Relaxed structures from a DFT study of Sb on Si's site at the 90° Shockley partial in Si (Fd-3m)

They can include metastable forms and reference structures, such as a clean host or a free molecule. Learned potentials proposed many of the starting structures, and made any amorphous part.

The defect in the dipole's cell (SbSi575, charge -1), relaxed in r2SCAN:
576
Lattice="18.8433 -18.9121 -0.0004 21.0148 18.9121 -0.0003 0 0 15.3992" pbc="T T T"
Si 16.457 -12.992 0.037
Si 23.085 -12.992 0.041
Si 18.672 -12.204 0.033
Si 25.256 -12.157 0.038
Si 11.926 -9.859 0.026
Si 7.476 -6.663 0.044
Si 9.705 -5.793 0.041
Si 30.709 5.783 0.04
Si 32.943 6.653 0.04
Si 26.253 9.053 0.002
Si 28.495 9.848 0.026
Si 15.167 12.171 0.03
Si 21.755 12.21 0.032
Si 17.341 13.006 0.032
Si 23.971 12.997 0.042
Si 21.012 -16.152 0.09
Si 16.558 -15.351 0.074
Si 9.696 -3.376 0.063
Si 31.755 -2.866 0.097
Si 5.071 -2.749 0.099
Si 35.361 2.756 0.084
Si 8.649 2.9 0.126
Si 30.711 3.367 0.056
Si 4.344 3.568 0.095
Si 17.243 15.359 0.077
Si 23.875 15.357 0.08
Si 19.423 16.162 0.083
Si 4.749 -0.392 0.248
Si 37.955 -0.391 0.156
Si 2.494 0.403 0.174
Si 35.696 0.4 0.2
Si 31.257 -0.59 0.437
Si 9.096 0.621 0.525
Si 11.36 0.631 1.424
Si 29.019 -0.593 1.502
Si 15.733 -0.396 1.701
Si 26.423 -3.583 1.833
Si 13.145 -3.476 1.824
Si 19.889 -3.543 1.843
Si 28.636 -2.888 1.813
Si 15.443 -2.742 1.825
Si 22.121 -2.736 1.843
Si 22.363 -0.384 1.806
Si 17.991 0.395 1.774
Si 24.605 0.41 1.777
Si 18.278 2.744 1.827
Si 11.776 2.913 1.786
Si 20.514 3.55 1.845
Si 13.989 3.599 1.808
Si 14.052 5.938 1.848
Si 15.291 -9.844 1.924
Si 21.946 -9.843 1.92
Si 28.52 -9.793 1.873
Si 17.522 -9.058 1.916
Si 24.141 -9.035 1.913
Si 30.734 -6.783 1.872
Si 17.554 -6.695 1.878
Si 24.16 -6.691 1.879
Si 13.082 -5.857 1.877
Si 19.785 -5.902 1.876
Si 26.364 -5.92 1.862
Si 24.952 2.752 1.851
Si 27.255 3.488 1.859
Si 20.627 5.909 1.876
Si 27.328 5.865 1.897
Si 16.258 6.704 1.869
Si 22.861 6.699 1.887
Si 9.688 6.803 1.864
Si 16.281 9.048 1.905
Si 22.897 9.062 1.919
Si 11.904 9.814 1.873
Si 25.13 9.845 1.931
Si 18.477 9.856 1.915
Si 17.701 -16.143 2.005
Si 19.897 -15.349 2.006
Si 13.089 -13.025 1.968
Si 19.79 -12.994 1.963
Si 15.316 -12.215 1.956
Si 21.986 -12.197 1.96
Si 10.812 -9.031 1.952
Si 10.825 -6.626 1.955
Si 32.912 -5.969 1.954
Si 6.32 -5.89 1.974
Si 32.848 -3.635 2.007
Si 6.249 -3.517 2.01
Si 34.984 -2.754 2.008
Si 8.469 -2.651 2.023
Si 31.951 2.648 2.005
Si 5.445 2.769 2.029
Si 34.175 3.514 1.997
Si 7.571 3.664 2.038
Si 7.51 5.996 1.969
Si 29.591 6.623 1.956
Si 29.607 9.027 1.955
Si 18.441 12.211 1.951
Si 25.108 12.215 1.961
Si 20.641 13.003 1.961
Si 20.539 15.359 2
Si 22.737 16.151 2.011
Si 1.424 -0.399 2.088
Si 34.613 -0.407 2.141
Si 39.031 0.41 2.073
Si 5.82 0.423 2.195
Si 32.316 0.299 2.303
Si 8.095 -0.312 2.383
Si 12.368 -0.304 3.421
Si 28.028 0.307 3.504
Si 14.658 0.407 3.599
Si 12.022 -2.647 3.74
Si 19.059 -0.399 3.712
Si 25.731 -0.39 3.653
Si 21.307 0.41 3.733
Si 14.992 2.75 3.725
Si 10.774 3.761 3.736
Si 18.638 -9.842 3.845
Si 25.227 -9.819 3.842
Si 14.166 -9.052 3.845
Si 20.852 -9.047 3.84
Si 27.423 -9.043 3.801
Si 14.194 -6.671 3.807
Si 20.882 -6.689 3.804
Si 27.424 -6.723 3.789
Si 29.642 -6.042 3.786
Si 16.447 -5.904 3.798
Si 23.095 -5.884 3.8
Si 29.645 -3.737 3.756
Si 16.544 -3.541 3.757
Si 23.197 -3.527 3.768
Si 18.804 -2.751 3.764
Si 25.418 -2.735 3.752
Si 28.388 2.652 3.767
Si 21.597 2.761 3.77
Si 17.214 3.539 3.753
Si 23.86 3.549 3.78
Si 17.322 5.895 3.79
Si 23.965 5.911 3.811
Si 10.78 6.067 3.777
Si 12.998 6.745 3.778
Si 19.536 6.699 3.803
Si 26.22 6.677 3.825
Si 13.001 9.065 3.799
Si 19.571 9.058 3.835
Si 15.199 9.839 3.832
Si 21.787 9.85 3.847
Si 21.018 -16.15 3.936
Si 16.56 -15.35 3.921
Si 16.459 -12.991 3.885
Si 23.088 -12.989 3.89
Si 18.674 -12.202 3.882
Si 25.259 -12.153 3.887
Si 11.928 -9.855 3.875
Si 7.474 -6.658 3.895
Si 9.704 -5.791 3.892
Si 9.695 -3.375 3.913
Si 5.074 -2.75 3.947
Si 35.363 2.755 3.929
Si 30.726 3.371 3.902
Si 4.348 3.571 3.943
Si 30.716 5.788 3.888
Si 32.947 6.658 3.889
Si 26.252 9.056 3.855
Si 28.492 9.856 3.878
Si 15.168 12.174 3.872
Si 21.757 12.209 3.88
Si 17.342 13.005 3.881
Si 23.973 12.996 3.891
Si 17.245 15.357 3.923
Si 23.878 15.356 3.928
Si 19.424 16.162 3.929
Si 31.777 -2.878 3.952
Si 37.96 -0.391 3.998
Si 2.508 0.406 4.012
Si 35.7 0.399 4.04
Si 8.649 2.9 3.976
Si 4.757 -0.392 4.092
Si 31.331 -0.596 4.322
Si 9.092 0.621 4.377
Si 11.357 0.631 5.276
Si 29.086 -0.596 5.359
Si 15.728 -0.395 5.551
Si 22.408 -0.383 5.642
Si 17.985 0.397 5.624
Si 24.675 0.402 5.606
Si 11.774 2.912 5.636
Si 28.521 -9.79 5.723
Si 30.736 -6.775 5.722
Si 17.558 -6.691 5.728
Si 24.167 -6.686 5.729
Si 13.081 -5.856 5.727
Si 19.79 -5.898 5.725
Si 26.372 -5.912 5.711
Si 26.438 -3.572 5.682
Si 13.143 -3.475 5.674
Si 19.897 -3.539 5.691
Si 28.656 -2.882 5.664
Si 15.441 -2.742 5.675
Si 22.133 -2.732 5.69
Si 18.277 2.745 5.677
Si 24.97 2.749 5.696
Si 27.274 3.476 5.704
Si 13.987 3.6 5.658
Si 20.513 3.552 5.695
Si 14.051 5.939 5.699
Si 20.626 5.911 5.726
Si 27.337 5.857 5.742
Si 16.258 6.704 5.718
Si 22.86 6.701 5.739
Si 9.687 6.805 5.714
Si 11.904 9.82 5.723
Si 17.71 -16.139 5.849
Si 13.096 -13.019 5.817
Si 19.794 -12.99 5.811
Si 15.322 -12.21 5.805
Si 21.99 -12.194 5.809
Si 15.295 -9.839 5.773
Si 21.95 -9.839 5.769
Si 17.526 -9.054 5.765
Si 10.813 -9.029 5.802
Si 24.145 -9.03 5.763
Si 10.825 -6.624 5.805
Si 32.92 -5.977 5.803
Si 6.319 -5.889 5.827
Si 34.187 3.522 5.844
Si 7.51 5.997 5.819
Si 29.595 6.628 5.802
Si 16.282 9.047 5.751
Si 29.608 9.031 5.802
Si 22.897 9.063 5.771
Si 25.129 9.846 5.783
Si 18.479 9.854 5.764
Si 18.445 12.207 5.798
Si 25.107 12.217 5.813
Si 20.644 13.001 5.809
Si 20.545 15.356 5.844
Si 19.904 -15.346 5.852
Si 32.866 -3.648 5.857
Si 6.248 -3.516 5.862
Si 34.997 -2.755 5.857
Si 8.467 -2.65 5.874
Si 1.444 -0.397 5.924
Si 39.065 0.417 5.898
Si 31.966 2.656 5.854
Si 5.443 2.77 5.879
Si 7.57 3.665 5.888
Si 22.742 16.151 5.857
Si 34.653 -0.403 5.993
Si 5.814 0.423 6.047
Si 8.091 -0.311 6.235
Si 32.371 0.318 6.168
Si 12.366 -0.305 7.272
Si 28.081 0.299 7.389
Si 14.656 0.407 7.449
Si 25.768 -0.386 7.511
Si 27.427 -6.717 7.64
Si 29.645 -6.032 7.639
Si 16.449 -5.902 7.647
Si 23.1 -5.879 7.649
Si 29.656 -3.725 7.616
Si 16.546 -3.539 7.605
Si 23.207 -3.522 7.617
Si 18.806 -2.75 7.61
Si 25.431 -2.729 7.604
Si 12.02 -2.648 7.591
Si 19.069 -0.399 7.55
Si 21.321 0.408 7.563
Si 28.402 2.652 7.622
Si 14.991 2.751 7.575
Si 21.603 2.759 7.615
Si 17.213 3.541 7.604
Si 23.867 3.544 7.624
Si 10.773 3.762 7.586
Si 17.321 5.898 7.641
Si 10.779 6.067 7.627
Si 12.997 6.747 7.628
Si 13 9.068 7.649
Si 16.468 -12.984 7.733
Si 23.088 -12.988 7.74
Si 18.68 -12.197 7.73
Si 25.259 -12.152 7.737
Si 11.931 -9.851 7.724
Si 18.643 -9.837 7.694
Si 25.228 -9.817 7.692
Si 14.169 -9.049 7.694
Si 20.856 -9.043 7.689
Si 27.424 -9.038 7.651
Si 7.474 -6.661 7.747
Si 14.196 -6.669 7.656
Si 20.886 -6.685 7.654
Si 9.704 -5.792 7.742
Si 30.736 3.39 7.74
Si 30.72 5.799 7.733
Si 23.968 5.907 7.658
Si 19.535 6.701 7.654
Si 26.226 6.669 7.672
Si 32.954 6.664 7.737
Si 19.57 9.06 7.687
Si 26.254 9.051 7.703
Si 15.202 9.831 7.681
Si 21.785 9.852 7.699
Si 28.494 9.851 7.73
Si 15.176 12.162 7.717
Si 21.755 12.212 7.732
Si 17.349 12.998 7.728
Si 23.97 12.998 7.742
Si 21.014 -16.15 7.787
Si 16.574 -15.342 7.766
Si 9.694 -3.375 7.764
Si 31.795 -2.874 7.79
Si 5.071 -2.749 7.799
Si 38.021 -0.387 7.823
Si 35.797 0.421 7.846
Si 35.382 2.767 7.773
Si 8.648 2.9 7.826
Si 4.346 3.571 7.793
Si 17.26 15.349 7.765
Si 23.875 15.358 7.779
Si 19.437 16.161 7.774
Si 4.748 -0.391 7.946
Si 2.495 0.405 7.869
Si 31.35 -0.591 8.128
Si 9.09 0.621 8.227
Si 11.355 0.631 9.126
Si 29.111 -0.568 9.295
Si 15.734 -0.396 9.397
Si 24.658 0.399 9.445
Si 26.445 -3.565 9.537
Si 13.145 -3.476 9.524
Si 19.897 -3.539 9.538
Si 28.662 -2.863 9.522
Si 15.443 -2.742 9.523
Si 22.131 -2.733 9.537
Si 22.397 -0.383 9.483
Si 17.993 0.395 9.466
Si 18.279 2.745 9.524
Si 24.969 2.744 9.544
Si 11.774 2.913 9.486
Si 20.516 3.55 9.541
Si 13.987 3.6 9.508
Si 14.051 5.939 9.548
Si 15.3 -9.833 9.622
Si 21.95 -9.839 9.619
Si 28.521 -9.79 9.572
Si 17.53 -9.05 9.614
Si 24.145 -9.029 9.613
Si 30.733 -6.77 9.576
Si 17.559 -6.689 9.576
Si 24.167 -6.684 9.579
Si 32.927 -5.991 9.646
Si 13.082 -5.857 9.576
Si 19.79 -5.897 9.573
Si 26.373 -5.907 9.562
Si 27.274 3.469 9.554
Si 20.628 5.909 9.574
Si 27.338 5.85 9.593
Si 16.257 6.706 9.57
Si 22.862 6.699 9.586
Si 9.687 6.805 9.563
Si 16.281 9.05 9.606
Si 22.897 9.062 9.619
Si 11.903 9.823 9.574
Si 25.13 9.845 9.631
Si 18.478 9.855 9.616
Si 17.705 -16.14 9.702
Si 19.9 -15.347 9.705
Si 13.11 -13.003 9.665
Si 19.792 -12.991 9.662
Si 15.333 -12.2 9.653
Si 21.988 -12.194 9.659
Si 10.813 -9.031 9.652
Si 10.825 -6.626 9.655
Si 6.319 -5.889 9.676
Si 32.886 -3.666 9.682
Si 6.246 -3.516 9.712
Si 35.015 -2.764 9.696
Si 8.466 -2.65 9.724
Si 32 2.693 9.67
Si 5.442 2.77 9.73
Si 34.21 3.546 9.687
Si 7.569 3.665 9.738
Si 7.509 5.997 9.668
Si 29.598 6.617 9.655
Si 29.61 9.023 9.655
Si 18.443 12.209 9.653
Si 25.106 12.216 9.662
Si 20.641 13.004 9.662
Si 20.541 15.36 9.7
Si 22.738 16.153 9.711
Si 1.43 -0.397 9.788
Si 34.785 -0.402 9.778
Si 32.598 0.4 9.778
Si 39.043 0.414 9.771
Si 5.811 0.422 9.898
Si 8.089 -0.312 10.085
Si 12.369 -0.305 11.12
Si 27.972 0.297 11.252
Si 14.661 0.406 11.297
Si 12.022 -2.648 11.44
Si 19.067 -0.399 11.399
Si 25.7 -0.392 11.371
Si 21.317 0.408 11.41
Si 14.993 2.75 11.424
Si 10.773 3.762 11.436
Si 18.639 -9.841 11.545
Si 25.223 -9.823 11.542
Si 14.167 -9.053 11.544
Si 20.852 -9.048 11.539
Si 27.418 -9.047 11.5
Si 14.195 -6.671 11.506
Si 20.88 -6.69 11.503
Si 27.414 -6.728 11.491
Si 29.63 -6.043 11.495
Si 16.448 -5.903 11.496
Si 23.093 -5.885 11.499
Si 29.624 -3.737 11.475
Si 16.546 -3.54 11.454
Si 23.195 -3.53 11.466
Si 18.806 -2.751 11.458
Si 25.415 -2.739 11.456
Si 28.382 2.637 11.478
Si 21.601 2.759 11.464
Si 17.216 3.54 11.452
Si 23.864 3.544 11.471
Si 17.322 5.897 11.49
Si 23.967 5.907 11.506
Si 10.78 6.068 11.476
Si 12.998 6.746 11.477
Si 19.537 6.699 11.503
Si 26.224 6.67 11.518
Si 13.001 9.067 11.498
Si 19.57 9.058 11.537
Si 15.199 9.84 11.536
Si 21.786 9.851 11.548
Si 21.012 -16.151 11.64
Si 16.564 -15.348 11.621
Si 16.462 -12.988 11.586
Si 23.085 -12.991 11.591
Si 18.676 -12.201 11.582
Si 25.256 -12.156 11.587
Si 11.928 -9.858 11.575
Si 7.474 -6.662 11.596
Si 9.704 -5.792 11.592
Si 9.695 -3.375 11.613
Si 31.799 -2.997 11.625
Si 5.07 -2.749 11.65
Si 35.366 2.766 11.629
Si 30.731 3.336 11.59
Si 4.343 3.569 11.644
Si 30.722 5.764 11.582
Si 32.95 6.653 11.587
Si 26.254 9.051 11.551
Si 28.494 9.85 11.578
Si 15.169 12.174 11.579
Si 21.754 12.211 11.582
Si 17.344 13.004 11.583
Si 23.97 12.997 11.592
Si 17.251 15.357 11.626
Si 23.874 15.358 11.63
Si 19.428 16.165 11.631
Si 37.975 -0.385 11.703
Si 2.493 0.404 11.725
Si 35.724 0.413 11.745
Si 8.648 2.9 11.676
Sb 31.253 -0.501 11.815
Si 4.747 -0.392 11.799
Si 9.092 0.621 12.076
Si 11.358 0.63 12.975
Si 28.866 -0.58 13.212
Si 15.735 -0.396 13.247
Si 22.374 -0.381 13.341
Si 17.994 0.395 13.317
Si 24.621 0.406 13.305
Si 11.775 2.912 13.335
Si 28.519 -9.792 13.422
Si 30.733 -6.779 13.424
Si 17.556 -6.692 13.427
Si 24.149 -6.702 13.429
Si 13.081 -5.858 13.426
Si 19.787 -5.9 13.424
Si 26.35 -5.934 13.414
Si 26.41 -3.601 13.387
Si 13.145 -3.477 13.373
Si 19.892 -3.541 13.389
Si 28.609 -2.886 13.384
Si 15.444 -2.743 13.373
Si 22.126 -2.734 13.387
Si 18.279 2.744 13.374
Si 24.956 2.748 13.397
Si 20.515 3.549 13.391
Si 27.26 3.478 13.399
Si 13.989 3.599 13.357
Si 14.052 5.938 13.397
Si 20.628 5.908 13.424
Si 27.332 5.856 13.441
Si 16.258 6.705 13.419
Si 22.862 6.698 13.435
Si 9.687 6.804 13.414
Si 11.903 9.816 13.423
Si 13.096 -13.018 13.518
Si 19.788 -12.995 13.513
Si 15.321 -12.21 13.505
Si 21.983 -12.201 13.51
Si 15.295 -9.84 13.473
Si 21.942 -9.848 13.47
Si 17.525 -9.055 13.465
Si 10.812 -9.034 13.501
Si 24.135 -9.042 13.463
Si 10.825 -6.628 13.504
Si 32.915 -5.976 13.511
Si 6.319 -5.89 13.525
Si 34.187 3.525 13.547
Si 7.509 5.996 13.518
Si 29.596 6.609 13.497
Si 16.281 9.049 13.456
Si 29.61 9.019 13.5
Si 22.897 9.061 13.469
Si 25.13 9.844 13.48
Si 18.477 9.855 13.466
Si 18.441 12.21 13.503
Si 25.107 12.215 13.512
Si 20.64 13.004 13.512
Si 17.699 -16.143 13.556
Si 19.895 -15.35 13.557
Si 32.865 -3.642 13.579
Si 6.247 -3.517 13.562
Si 8.467 -2.65 13.574
Si 34.993 -2.75 13.556
Si 1.423 -0.399 13.642
Si 39.033 0.411 13.63
Si 31.964 2.675 13.565
Si 5.442 2.769 13.58
Si 7.569 3.664 13.588
Si 20.539 15.36 13.551
Si 22.736 16.152 13.562
Si 34.637 -0.4 13.681
Si 5.813 0.422 13.748
Si 8.091 -0.311 13.935
Si 32.373 0.352 13.926
Si 12.371 -0.305 14.97
Si 27.885 0.335 15.125
Si 14.662 0.406 15.147
Si 25.642 -0.389 15.238
Si 27.417 -6.729 15.339
Si 29.635 -6.05 15.34
Si 16.447 -5.905 15.347
Si 29.632 -3.748 15.31
Si 16.545 -3.541 15.305
Si 23.185 -3.533 15.319
Si 18.804 -2.752 15.311
Si 25.402 -2.743 15.305
Si 12.023 -2.648 15.289
Si 19.061 -0.4 15.255
Si 21.308 0.409 15.272
Si 28.361 2.659 15.329
Si 14.994 2.75 15.274
Si 21.597 2.759 15.317
Si 17.216 3.539 15.302
Si 23.858 3.547 15.325
Si 10.774 3.762 15.285
Si 17.322 5.896 15.34
Si 10.78 6.067 15.326
Si 12.999 6.744 15.327
Si 13.001 9.064 15.348
Si 18.636 -9.844 15.395
Si 25.223 -9.824 15.392
Si 14.165 -9.054 15.394
Si 20.849 -9.05 15.39
Si 27.419 -9.048 15.351
Si 14.194 -6.672 15.356
Si 20.876 -6.692 15.355
Si 23.088 -5.888 15.35
Si 23.966 5.909 15.358
Si 19.537 6.699 15.353
Si 26.222 6.673 15.369
Si 19.57 9.058 15.386
Si 15.199 9.837 15.385
Si 21.786 9.85 15.397
